Relaxed structures: In(101) on LiTaO3(10−10) (lithium niobate structure)

The metal film is strained to fit the substrate, and the learned potential PET-MAD placed it. DFT then relaxed the substrate's upper half and the film's two nearest planes, with the rest of the film rigid.

The substrate's slab alone (24 Li, 72 O and 24 Ta atoms), relaxed in r2SCAN+rVV10:
120
Lattice="3.5646 -9.5902 0 14.683 0 0 0 0 31.3339" pbc="T T F"
O 10.102 -6.69 5.5
O 2.178 -5.12 5.5
O 8.32 -1.895 5.5
O 0.395 -0.324 5.5
Li 5.506 -8.912 6.149
Li 11.928 -6.438 6.149
Li 3.724 -4.116 6.149
Li 10.146 -1.643 6.149
O 13.176 -7.818 6.428
O 5.548 -7.052 6.429
O 11.393 -3.023 6.428
O 3.766 -2.257 6.429
O 8.821 -9.424 6.499
O 15.887 -8.68 6.499
O 7.039 -4.629 6.499
O 14.104 -3.885 6.499
Ta 9.339 -7.655 6.781
Ta 15.652 -4.887 6.781
Ta 7.557 -2.86 6.781
Ta 13.87 -0.091 6.781
Ta 14.287 -8.269 7.727
Ta 6.096 -5.986 7.727
Ta 12.504 -3.474 7.727
Ta 4.314 -1.19 7.727
O 8.057 -6.739 7.792
O 15.279 -6.417 7.793
O 6.275 -1.944 7.792
O 13.497 -1.622 7.793
O 6.396 -9.566 8
O 3.728 -8.656 8.012
O 10.749 -7.793 8.011
O 12.175 -5.362 7.999
O 4.613 -4.77 8
O 1.946 -3.861 8.012
O 8.966 -2.998 8.011
O 10.392 -0.567 7.999
Li 17.067 -7.229 8.211
Li 8.882 -4.957 8.21
Li 15.285 -2.433 8.211
Li 7.1 -0.162 8.21
O 13.237 -7.623 9.244
O 5.724 -7.16 9.244
O 11.455 -2.828 9.244
O 3.942 -2.365 9.244
O 9.11 -9.564 9.415
O 16.013 -8.386 9.415
O 7.327 -4.769 9.415
O 14.231 -3.591 9.415
Ta 5.035 -9.044 9.463
Li 7.83 -8.005 9.463
Ta 11.486 -6.646 9.463
Li 14.281 -5.607 9.463
Ta 3.253 -4.249 9.463
Li 6.048 -3.21 9.463
Ta 9.703 -1.851 9.463
Li 12.498 -0.812 9.463
O 2.936 -6.122 9.662
O 10.022 -5.434 9.662
O 1.154 -1.327 9.662
O 8.24 -0.639 9.662
Li 13.098 -8.809 10.656
O 10.95 -7.982 10.749
Li 4.85 -6.348 10.658
Li 11.316 -4.016 10.655
O 1.974 -3.586 10.745
O 9.169 -3.187 10.749
Li 3.059 -1.557 10.657
O 6.486 -9.2 10.82
O 3.755 -8.39 10.76
O 12.481 -5.579 10.821
O 4.704 -4.405 10.822
O 10.7 -0.784 10.82
Ta 16.638 -7.455 10.879
Ta 8.408 -5.059 10.88
Ta 14.859 -2.668 10.881
Ta 6.625 -0.265 10.881
O 8.015 -6.944 11.056
O 15.108 -6.29 11.056
O 6.229 -2.149 11.056
O 13.334 -1.493 11.057
O 9.046 -9.221 12.344
O 16.182 -8.684 12.337
O 2.822 -6.149 12.329
O 9.919 -5.484 12.33
O 7.264 -4.427 12.345
O 14.408 -3.891 12.349
O 1.051 -1.361 12.323
O 8.135 -0.69 12.33
O 13.133 -7.702 12.432
O 5.596 -7.162 12.428
O 11.358 -2.909 12.428
O 3.813 -2.37 12.432
Ta 7.34 -8.163 12.496
Ta 13.805 -5.806 12.499
Ta 5.559 -3.369 12.497
Ta 12.019 -1.01 12.496
Li 18.073 -9.451 13.041
Li 9.961 -7.421 13.16
Li 16.268 -4.654 13.207
Li 8.182 -2.629 13.189
Ta 12.586 -9.139 13.456
Ta 4.24 -6.433 13.454
Ta 10.805 -4.343 13.455
Ta 2.461 -1.641 13.459
O 13.303 -1.327 13.746
O 8.092 -7.084 13.756
O 15.077 -6.142 13.759
O 6.308 -2.288 13.759
O 6.598 -9.473 13.857
O 12.385 -5.3 13.859
O 4.813 -4.674 13.859
O 10.604 -0.507 13.858
Li 16.245 -7.601 14.066
Li 8.018 -5.22 14.066
Li 14.459 -2.774 14.069
Li 6.238 -0.43 14.067
O 11.186 -8.661 14.512
O 3.497 -7.713 14.507
O 9.401 -3.855 14.505
O 1.711 -2.922 14.511

The strained film alone (60 In atoms), relaxed in r2SCAN+rVV10:
60
Lattice="3.5646 -9.5902 0 14.683 0 0 0 0 31.3339" pbc="T T F"
In 13.59 -5.891 16.49
In 14.726 -9.072 16.566
In 11.553 -8.42 16.575
In 8.373 -7.811 16.59
In 5.221 -7.159 16.566
In 16.746 -6.515 16.615
In 10.374 -5.288 16.584
In 7.204 -4.595 16.622
In 4.04 -3.958 16.558
In 15.531 -3.363 16.583
In 12.344 -2.708 16.577
In 9.182 -2.052 16.551
In 6.012 -1.414 16.606
In 2.824 -0.785 16.587
In 14.33 -0.142 16.587
In 9.824 -9.102 19.218
In 6.646 -8.478 19.215
In 3.482 -7.837 19.205
In 14.982 -7.19 19.214
In 11.819 -6.549 19.216
In 8.64 -5.927 19.223
In 5.468 -5.274 19.213
In 2.307 -4.629 19.219
In 13.797 -4.005 19.223
In 10.622 -3.355 19.206
In 7.468 -2.718 19.227
In 4.281 -2.079 19.221
In 1.09 -1.439 19.207
In 12.623 -0.799 19.211
In 9.439 -0.163 19.208
In 4.985 -9.214 21.778
In 16.494 -8.575 21.778
In 13.319 -7.935 21.778
In 10.145 -7.296 21.778
In 6.971 -6.657 21.778
In 3.797 -6.017 21.778
In 15.305 -5.378 21.778
In 12.131 -4.738 21.778
In 8.957 -4.099 21.778
In 5.783 -3.46 21.778
In 2.608 -2.82 21.778
In 14.117 -2.181 21.778
In 10.943 -1.542 21.778
In 7.769 -0.902 21.778
In 4.594 -0.263 21.778
In 14.632 -9.09 24.477
In 11.458 -8.45 24.477
In 8.284 -7.811 24.477
In 5.109 -7.172 24.477
In 16.618 -6.532 24.477
In 13.444 -5.893 24.477
In 10.27 -5.254 24.477
In 7.095 -4.614 24.477
In 3.921 -3.975 24.477
In 15.43 -3.336 24.477
In 12.256 -2.696 24.477
In 9.081 -2.057 24.477
In 5.907 -1.417 24.477
In 2.733 -0.778 24.477
In 14.242 -0.139 24.477

The substrate's slab alone (24 Li, 72 O and 24 Ta atoms), relaxed in r2SCAN+rVV10:
120
Lattice="3.5646 -9.5902 0 14.683 0 0 0 0 31.3339" pbc="T T F"
O 10.102 -6.69 5.5
O 2.178 -5.12 5.5
O 8.32 -1.895 5.5
O 0.395 -0.324 5.5
Li 5.506 -8.912 6.149
Li 11.928 -6.438 6.149
Li 3.724 -4.116 6.149
Li 10.146 -1.643 6.149
O 13.176 -7.818 6.428
O 5.548 -7.052 6.429
O 11.393 -3.023 6.428
O 3.766 -2.257 6.429
O 8.821 -9.424 6.499
O 15.887 -8.68 6.499
O 7.039 -4.629 6.499
O 14.104 -3.885 6.499
Ta 9.339 -7.655 6.781
Ta 15.652 -4.887 6.781
Ta 7.557 -2.86 6.781
Ta 13.87 -0.091 6.781
Ta 14.287 -8.269 7.727
Ta 6.096 -5.986 7.727
Ta 12.504 -3.474 7.727
Ta 4.314 -1.19 7.727
O 8.057 -6.739 7.792
O 15.279 -6.417 7.793
O 6.275 -1.944 7.792
O 13.497 -1.622 7.793
O 6.396 -9.566 8
O 3.728 -8.656 8.012
O 10.749 -7.793 8.011
O 12.175 -5.362 7.999
O 4.613 -4.77 8
O 1.946 -3.861 8.012
O 8.966 -2.998 8.011
O 10.392 -0.567 7.999
Li 17.067 -7.229 8.211
Li 8.882 -4.957 8.21
Li 15.285 -2.433 8.211
Li 7.1 -0.162 8.21
O 13.237 -7.623 9.244
O 5.724 -7.16 9.244
O 11.455 -2.828 9.244
O 3.942 -2.365 9.244
O 9.11 -9.564 9.415
O 16.013 -8.386 9.415
O 7.327 -4.769 9.415
O 14.231 -3.591 9.415
Ta 5.035 -9.044 9.463
Li 7.83 -8.005 9.463
Ta 11.486 -6.646 9.463
Li 14.281 -5.607 9.463
Ta 3.253 -4.249 9.463
Li 6.048 -3.21 9.463
Ta 9.703 -1.851 9.463
Li 12.498 -0.812 9.463
O 2.936 -6.122 9.662
O 10.022 -5.434 9.662
O 1.154 -1.327 9.662
O 8.24 -0.639 9.662
Li 13.055 -8.829 10.702
Li 4.791 -6.365 10.706
Li 11.273 -4.034 10.702
Li 3.009 -1.57 10.706
O 6.471 -9.187 10.825
O 3.739 -8.427 10.765
O 10.908 -7.96 10.765
O 12.479 -5.601 10.826
O 4.688 -4.392 10.825
O 1.956 -3.632 10.765
O 9.125 -3.164 10.765
O 10.697 -0.805 10.826
Ta 16.618 -7.467 10.891
Ta 8.385 -5.07 10.891
Ta 14.835 -2.672 10.891
Ta 6.603 -0.275 10.891
O 8.07 -6.96 11.079
O 15.147 -6.24 11.079
O 6.288 -2.165 11.079
O 13.364 -1.445 11.079
O 9.041 -9.216 12.329
O 16.185 -8.693 12.33
Li 9.869 -7.28 12.291
O 2.897 -6.214 12.306
O 9.93 -5.394 12.304
Li 16.3 -4.824 12.294
O 7.259 -4.421 12.329
O 14.402 -3.897 12.33
Li 8.086 -2.485 12.291
O 1.114 -1.419 12.306
O 8.148 -0.599 12.304
Li 14.518 -0.029 12.294
Ta 7.307 -8.165 12.56
O 13.031 -7.665 12.55
O 5.531 -7.283 12.559
Ta 13.781 -5.828 12.56
Ta 5.524 -3.37 12.56
O 11.248 -2.87 12.55
O 3.749 -2.487 12.559
Ta 11.999 -1.033 12.56
Ta 12.6 -9.177 13.561
Ta 4.227 -6.404 13.566
Ta 10.817 -4.382 13.561
Ta 2.445 -1.608 13.566
O 8.062 -7.028 13.729
O 15.098 -6.187 13.729
O 6.279 -2.233 13.729
O 13.315 -1.392 13.729
O 6.686 -9.475 13.915
O 12.449 -5.258 13.916
O 4.903 -4.68 13.915
O 10.667 -0.463 13.916
Li 16.277 -7.592 14.19
Li 8.041 -5.191 14.186
Li 14.495 -2.797 14.19
Li 6.259 -0.396 14.186
O 11.341 -8.928 14.798
O 3.428 -7.401 14.807
O 9.558 -4.133 14.798
O 1.646 -2.606 14.807

The strained film alone (60 In atoms), relaxed in r2SCAN+rVV10:
60
Lattice="3.5646 -9.5902 0 14.683 0 0 0 0 31.3339" pbc="T T F"
In 4.109 -9.501 17.287
In 15.617 -8.861 17.287
In 12.443 -8.222 17.287
In 9.269 -7.583 17.287
In 6.095 -6.943 17.287
In 2.921 -6.304 17.287
In 14.429 -5.665 17.287
In 11.255 -5.025 17.287
In 8.081 -4.386 17.287
In 4.907 -3.747 17.287
In 1.732 -3.107 17.287
In 13.241 -2.468 17.287
In 10.067 -1.829 17.287
In 6.893 -1.189 17.287
In 3.718 -0.55 17.287
In 13.876 -9.415 19.92
In 10.702 -8.776 19.92
In 7.527 -8.137 19.92
In 4.353 -7.497 19.92
In 15.862 -6.858 19.92
In 12.687 -6.219 19.92
In 9.513 -5.579 19.92
In 6.339 -4.94 19.92
In 3.165 -4.301 19.92
In 14.674 -3.661 19.92
In 11.499 -3.022 19.92
In 8.325 -2.383 19.92
In 5.151 -1.743 19.92
In 1.977 -1.104 19.92
In 13.485 -0.465 19.92
In 8.929 -9.426 22.458
In 5.755 -8.787 22.458
In 17.264 -8.148 22.458
In 14.089 -7.508 22.458
In 10.915 -6.869 22.458
In 7.741 -6.23 22.458
In 4.567 -5.59 22.458
In 16.075 -4.951 22.458
In 12.901 -4.312 22.458
In 9.727 -3.672 22.458
In 6.553 -3.033 22.458
In 3.378 -2.394 22.458
In 14.887 -1.754 22.458
In 11.713 -1.115 22.458
In 8.539 -0.475 22.458
In 3.893 -9.302 25.157
In 15.402 -8.663 25.157
In 12.228 -8.024 25.157
In 9.054 -7.384 25.157
In 5.879 -6.745 25.157
In 2.705 -6.105 25.157
In 14.214 -5.466 25.157
In 11.04 -4.827 25.157
In 7.865 -4.187 25.157
In 4.691 -3.548 25.157
In 1.517 -2.909 25.157
In 13.026 -2.269 25.157
In 9.851 -1.63 25.157
In 6.677 -0.991 25.157
In 3.503 -0.351 25.157
